Relaxed structures: Pd(111) on PbF2(111) (fluorite structure)

The metal film is strained to fit the substrate, and the learned potential PET-MAD placed it. DFT then relaxed the substrate's upper half and the film's two nearest planes, with the rest of the film rigid.

The substrate's slab alone (18 F and 9 Pb atoms), relaxed in r2SCAN+rVV10:
27
Lattice="-6.248 3.6073 0 -6.248 -3.6073 0 0 0 28.2723" pbc="T T F"
F -6.25 -1.204 5.5
F -2.084 -1.204 5.5
F -4.167 2.404 5.5
Pb -4.17 -2.408 6.155
Pb -6.252 1.2 6.155
Pb -2.087 1.2 6.155
F -8.332 -0.001 7.05
F -4.167 -0.001 7.05
F -0.001 -0.001 7.05
F -4.167 -2.406 8.611
F -6.25 1.201 8.611
F -2.085 1.201 8.611
Pb -8.331 0 9.525
Pb -4.165 0 9.525
Pb 0 0 9.525
F -6.25 -1.204 10.438
F -2.085 -1.204 10.438
F -4.167 2.403 10.438
F -8.334 -0.003 11.998
F -4.168 -0.003 11.998
F -6.251 3.604 11.998
Pb -6.252 -1.204 12.892
Pb -2.087 -1.204 12.892
Pb -4.169 2.403 12.892
F -10.417 1.199 13.55
F -6.252 1.199 13.55
F -2.086 1.199 13.55

The strained film alone (28 Pd atoms), relaxed in r2SCAN+rVV10:
28
Lattice="-6.248 3.6073 0 -6.248 -3.6073 0 0 0 28.2723" pbc="T T F"
Pd -5.058 -2.125 15.648
Pd -7.736 -1.609 15.648
Pd -10.414 -1.094 15.648
Pd -3.273 -0.063 15.648
Pd -5.951 0.452 15.648
Pd -8.629 0.967 15.648
Pd -6.844 3.029 15.648
Pd -3.574 -1.61 17.939
Pd -6.251 -1.095 17.939
Pd -8.929 -0.579 17.939
Pd -11.607 -0.064 17.939
Pd -1.788 0.451 17.939
Pd -4.466 0.967 17.939
Pd -7.144 1.482 17.939
Pd -6.549 -2.64 20.199
Pd -2.086 -1.094 20.199
Pd -4.764 -0.578 20.199
Pd -7.442 -0.063 20.199
Pd -10.119 0.452 20.199
Pd -2.979 1.483 20.199
Pd -5.656 1.998 20.199
Pd -5.061 -2.124 22.446
Pd -7.739 -1.609 22.446
Pd -10.417 -1.094 22.446
Pd -3.276 -0.063 22.446
Pd -5.954 0.453 22.446
Pd -8.632 0.968 22.446
Pd -6.846 3.029 22.446
